Relaxed structures from a DFT study of these cases:
- the reaction Al* + NH3(g) → Al(NH3)* at a top Al atom (originally bonded to 5 F) on α-AlF3(11-20)
- the reaction Al(NH3)* + 3 F* → Al vacancy + AlF3(NH3)(g) at a top Al atom (originally bonded to 5 F) on α-AlF3(11-20)
- the reaction Al* + 3 F* → Al vacancy + AlF3(g) at a top Al atom (originally bonded to 5 F) on α-AlF3(11-20)
- the reaction Al* + 3 F* + NH3(g) → Al vacancy + AlF3(NH3)(g) at a top Al atom (originally bonded to 5 F) on α-AlF3(11-20)
- the vacancy left by removing a top Al atom (originally bonded to 5 F) and 3 F on α-AlF3(11-20)
- the etch reaction AlF3(s) + NH3(g) → AlF3(NH3)(g) of bulk AlF3 (R-3c)
- a top Al atom (originally bonded to 5 F) carrying 1 NH3 on α-AlF3(11-20)

They can include metastable forms and reference structures, such as a clean host or a free molecule. Learned potentials proposed many of the starting structures, and made any amorphous part.

A slab (Al32F96H3N), relaxed in r2SCAN+rVV10 with the first 20 atoms held:
132
Lattice="11.8504 0 0 4.3882 11.694 0 0 0 30" pbc="T T F"
F 0.965 1.328 6.005
F 8.915 1.521 6.021
F 5.028 4.251 6.005
F 12.96 4.435 6.013
F 9.062 7.156 6.022
F 5.164 7.356 6.008
F 13.143 10.1 6.006
F 9.213 10.267 6
F 6.961 2.878 6.901
F 11.018 5.801 6.902
F 15.077 8.724 6.902
F 7.287 11.648 6.902
Al 1.901 1.391 7.354
Al 7.961 1.445 7.357
Al 5.964 4.315 7.354
Al 12.016 4.366 7.356
Al 10.017 7.234 7.358
Al 4.225 7.288 7.354
Al 8.283 10.21 7.353
Al 14.081 10.161 7.354
F 12.884 2.877 7.973
F 5.096 5.802 7.972
F 9.155 8.725 7.972
F 13.212 11.648 7.973
F 6.494 0.765 8.129
F 3.365 2.061 8.14
F 10.551 3.686 8.126
F 7.427 4.993 8.133
F 2.759 6.607 8.114
F 11.484 7.917 8.124
F 15.543 10.84 8.136
F 6.825 9.536 8.152
F 12.606 5.26 8.747
F 1.317 0.502 8.762
F 8.548 2.332 8.763
F 5.381 3.422 8.759
F 9.436 6.349 8.766
F 4.807 8.182 8.754
F 13.494 9.273 8.758
F 8.873 11.103 8.754
F 10.86 1.416 9.241
F 3.075 4.335 9.217
F 7.121 7.263 9.246
F 11.183 10.188 9.231
Al 14.035 5.828 9.65
Al 3.955 2.852 9.667
Al 9.977 2.91 9.665
Al 8.01 5.775 9.668
Al 6.22 8.742 9.686
Al 12.069 8.696 9.66
Al 16.133 11.623 9.671
Al 10.295 11.673 9.663
F 4.932 1.414 10.124
F 8.991 4.34 10.125
F 13.047 7.261 10.114
F 5.252 10.187 10.134
F 7.315 0.607 10.57
F 2.563 2.227 10.605
F 11.387 3.531 10.565
F 6.606 5.153 10.583
F 3.585 6.45 10.558
F 10.656 8.085 10.567
F 7.624 9.373 10.602
F 14.725 11.001 10.585
F 13.425 4.966 11.108
F 12.681 9.542 11.15
F 0.524 0.765 11.165
F 9.353 2.069 11.152
F 4.578 3.681 11.161
F 8.628 6.612 11.158
F 5.575 7.902 11.158
F 9.664 10.835 11.153
F 11.015 5.809 11.55
F 6.968 2.888 11.6
F 15.049 8.719 11.612
F 7.29 11.654 11.65
Al 7.941 1.45 12.048
Al 12.025 4.402 12.044
Al 10.049 7.232 12.047
Al 1.923 1.402 12.083
Al 5.983 4.32 12.062
Al 4.149 7.258 12.088
Al 8.264 10.203 12.078
Al 14.09 10.158 12.059
F 12.879 2.886 12.503
F 5.082 5.786 12.499
F 9.16 8.716 12.497
F 13.208 11.655 12.489
F 10.571 3.813 12.922
F 2.728 6.65 12.945
F 6.518 0.873 12.958
F 7.4 4.883 13
F 11.479 7.791 12.959
F 6.854 9.633 13.013
F 15.5 10.743 12.994
F 3.32 1.957 13.062
F 12.595 5.222 13.511
F 1.324 0.62 13.625
F 8.526 2.238 13.588
F 5.424 3.516 13.602
F 9.467 6.448 13.59
F 4.77 8.094 13.563
F 13.507 9.401 13.602
F 8.865 10.979 13.61
F 11.187 10.173 13.726
F 10.828 1.413 13.769
F 7.104 7.243 13.774
F 3.041 4.272 13.903
Al 10.009 2.929 14.317
Al 4.005 2.852 14.424
Al 8.01 5.788 14.381
Al 6.21 8.72 14.382
Al 12.052 8.688 14.356
Al 16.114 11.62 14.385
Al 10.344 11.652 14.351
Al 2.224 5.825 14.529
F 4.958 1.376 14.832
F 9.007 4.326 14.826
F 5.221 10.171 14.833
F 13.085 7.334 14.878
F 3.621 6.327 15.332
F 11.068 3.111 15.593
F 6.927 0.032 15.681
F 11.06 8.614 15.675
F 10.93 0.013 15.823
F 7.216 5.769 15.818
F 7.108 8.782 15.76
F 3.373 2.901 15.962
H 12.429 4.409 15.977
N 13.298 4.931 16.107
H 2.134 4.259 16.456
H 13.137 5.61 16.846

A slab (Al32F96H3N), relaxed in r2SCAN+rVV10 with the first 20 atoms held:
132
Lattice="11.8504 0 0 4.3882 11.694 0 0 0 30" pbc="T T F"
F 0.965 1.328 6.005
F 8.915 1.521 6.021
F 5.028 4.251 6.005
F 12.96 4.435 6.013
F 9.062 7.156 6.022
F 5.164 7.356 6.008
F 13.143 10.1 6.006
F 9.213 10.267 6
F 6.961 2.878 6.901
F 11.018 5.801 6.902
F 15.077 8.724 6.902
F 7.287 11.648 6.902
Al 1.901 1.391 7.354
Al 7.961 1.445 7.357
Al 5.964 4.315 7.354
Al 12.016 4.366 7.356
Al 10.017 7.234 7.358
Al 4.225 7.288 7.354
Al 8.283 10.21 7.353
Al 14.081 10.161 7.354
F 12.884 2.877 7.973
F 5.096 5.802 7.973
F 9.155 8.725 7.972
F 13.212 11.648 7.973
F 6.494 0.765 8.13
F 3.365 2.061 8.141
F 10.551 3.686 8.125
F 7.427 4.993 8.133
F 2.759 6.606 8.113
F 11.484 7.917 8.126
F 15.544 10.84 8.136
F 6.825 9.535 8.15
F 12.605 5.26 8.748
F 1.318 0.502 8.762
F 8.548 2.332 8.763
F 5.381 3.421 8.758
F 9.437 6.35 8.766
F 4.808 8.182 8.754
F 13.494 9.272 8.758
F 8.873 11.102 8.755
F 10.86 1.417 9.241
F 3.075 4.335 9.218
F 7.121 7.263 9.245
F 11.183 10.188 9.232
Al 3.956 2.852 9.667
Al 9.978 2.911 9.665
Al 8.011 5.775 9.667
Al 14.035 5.828 9.65
Al 6.221 8.742 9.685
Al 12.069 8.696 9.661
Al 16.134 11.623 9.671
Al 10.295 11.673 9.664
F 4.932 1.414 10.125
F 8.991 4.34 10.125
F 13.046 7.261 10.115
F 5.253 10.187 10.134
F 7.315 0.607 10.571
F 2.563 2.23 10.607
F 11.388 3.533 10.565
F 6.607 5.151 10.581
F 3.585 6.451 10.557
F 10.656 8.087 10.57
F 7.625 9.374 10.599
F 14.727 11.003 10.584
F 13.425 4.966 11.109
F 12.683 9.541 11.15
F 0.525 0.766 11.166
F 9.353 2.069 11.152
F 4.579 3.68 11.16
F 8.627 6.611 11.159
F 5.576 7.9 11.156
F 9.664 10.835 11.154
F 6.968 2.886 11.601
F 11.014 5.811 11.552
F 15.051 8.719 11.611
F 7.293 11.657 11.649
Al 7.942 1.449 12.049
Al 12.024 4.403 12.045
Al 10.047 7.232 12.049
Al 1.923 1.403 12.084
Al 5.984 4.32 12.06
Al 4.15 7.259 12.087
Al 8.262 10.204 12.076
Al 14.092 10.158 12.058
F 12.878 2.887 12.504
F 5.082 5.785 12.498
F 9.155 8.715 12.499
F 13.21 11.655 12.488
F 10.57 3.814 12.92
F 2.728 6.65 12.942
F 6.519 0.873 12.962
F 7.402 4.883 12.996
F 11.474 7.79 12.965
F 6.848 9.633 13.006
F 15.501 10.745 12.996
F 3.32 1.96 13.065
F 12.595 5.223 13.512
F 1.327 0.619 13.625
F 8.528 2.237 13.588
F 5.426 3.518 13.6
F 9.463 6.448 13.593
F 4.77 8.095 13.561
F 13.51 9.402 13.6
F 8.862 10.977 13.609
F 11.188 10.173 13.719
F 10.829 1.412 13.769
F 7.098 7.24 13.78
F 3.039 4.274 13.902
Al 10.01 2.929 14.316
Al 4.008 2.856 14.424
Al 8.008 5.785 14.382
Al 6.213 8.723 14.379
Al 12.054 8.692 14.356
Al 10.341 11.649 14.351
Al 16.117 11.622 14.387
Al 2.227 5.828 14.528
F 4.956 1.375 14.83
F 9.006 4.322 14.827
F 5.218 10.169 14.835
F 13.086 7.337 14.876
F 3.627 6.328 15.327
F 11.074 3.116 15.587
F 6.912 0.017 15.689
F 11.077 8.632 15.685
F 7.132 8.804 15.743
F 10.949 0.03 15.832
F 7.209 5.759 15.817
F 3.396 2.919 15.969
H 12.44 4.404 15.976
N 13.301 4.938 16.109
H 2.144 4.28 16.471
H 13.125 5.623 16.839

A slab (Al32F96H3N), relaxed in r2SCAN+rVV10 with the first 20 atoms held:
132
Lattice="11.8504 0 0 4.3882 11.694 0 0 0 30" pbc="T T F"
F 0.965 1.328 6.005
F 8.915 1.521 6.021
F 5.028 4.251 6.005
F 12.96 4.435 6.013
F 9.062 7.156 6.022
F 5.164 7.356 6.008
F 13.143 10.1 6.006
F 9.213 10.267 6
F 6.961 2.878 6.901
F 11.018 5.801 6.902
F 15.077 8.724 6.902
F 7.287 11.648 6.902
Al 1.901 1.391 7.354
Al 7.961 1.445 7.357
Al 5.964 4.315 7.354
Al 12.016 4.366 7.356
Al 10.017 7.234 7.358
Al 4.225 7.288 7.354
Al 8.283 10.21 7.353
Al 14.081 10.161 7.354
F 12.884 2.877 7.973
F 5.094 5.801 7.973
F 9.151 8.724 7.972
F 13.21 11.648 7.973
F 6.495 0.763 8.129
F 3.362 2.055 8.146
F 10.555 3.691 8.143
F 7.433 5.008 8.106
F 2.766 6.611 8.135
F 11.484 7.915 8.124
F 15.543 10.843 8.14
F 6.824 9.546 8.163
F 12.6 5.264 8.743
F 1.318 0.503 8.763
F 8.545 2.33 8.764
F 5.377 3.418 8.752
F 9.442 6.35 8.763
F 4.805 8.18 8.763
F 13.492 9.27 8.755
F 8.872 11.102 8.757
F 10.859 1.421 9.249
F 3.067 4.328 9.213
F 7.12 7.281 9.239
F 11.175 10.178 9.229
Al 8.01 5.787 9.65
Al 3.953 2.847 9.667
Al 9.967 2.912 9.673
Al 14.024 5.816 9.658
Al 6.216 8.75 9.693
Al 12.069 8.692 9.661
Al 16.137 11.632 9.68
Al 10.297 11.669 9.662
F 4.941 1.415 10.125
F 8.973 4.344 10.119
F 13.05 7.26 10.119
F 5.248 10.191 10.142
F 6.578 5.158 10.511
F 7.325 0.579 10.571
F 2.583 2.225 10.636
F 11.352 3.516 10.616
F 3.569 6.415 10.603
F 10.664 8.073 10.571
F 7.604 9.386 10.634
F 14.725 10.99 10.573
F 4.574 3.697 11.144
F 13.393 4.951 11.093
F 8.615 6.637 11.137
F 12.683 9.544 11.145
F 0.546 0.776 11.17
F 9.352 2.069 11.157
F 5.569 7.907 11.174
F 9.663 10.839 11.156
F 6.97 2.865 11.527
F 10.964 5.776 11.55
F 15.037 8.68 11.628
F 7.309 11.671 11.71
Al 7.941 1.442 12.04
Al 6.012 4.311 11.994
Al 1.932 1.424 12.128
Al 11.999 4.397 12.073
Al 4.155 7.238 12.099
Al 10.045 7.222 12.053
Al 8.278 10.209 12.095
Al 14.095 10.151 12.052
F 12.887 2.908 12.522
F 5.143 5.791 12.505
F 9.179 8.721 12.494
F 13.232 11.661 12.494
F 7.477 4.907 12.829
F 15.548 10.729 12.926
F 6.523 0.874 12.965
F 11.491 7.773 12.957
F 3.306 1.996 13.143
F 10.618 3.824 13.092
F 2.833 6.636 13.097
F 6.888 9.647 13.082
F 12.615 5.315 13.431
F 5.511 3.487 13.518
F 1.294 0.643 13.642
F 8.491 2.266 13.569
F 9.446 6.432 13.574
F 4.778 8.069 13.608
F 13.528 9.386 13.586
F 8.896 10.947 13.637
F 11.239 10.187 13.728
F 10.841 1.443 13.801
F 7.217 7.348 13.822
F 3.111 4.304 13.911
Al 7.938 5.752 14.292
Al 4.123 2.917 14.446
Al 9.915 2.908 14.424
Al 6.181 8.742 14.417
Al 12.069 8.671 14.354
Al 10.364 11.647 14.365
Al 16.052 11.619 14.351
Al 13.979 5.736 14.599
F 4.934 1.35 14.833
F 5.287 10.249 14.834
F 8.94 4.392 14.858
F 13.151 7.368 14.922
F 6.691 5.486 15.368
H 4.64 6.082 15.458
F 10.99 8.571 15.603
F 15.022 11.373 15.612
F 11.273 11.691 15.734
F 13.225 4.869 15.817
N 3.678 6.188 15.785
F 10.5 2.709 15.94
F 4.036 3.355 16.037
F 6.531 8.396 15.989
H 3.621 7.095 16.24
H 3.582 5.483 16.517
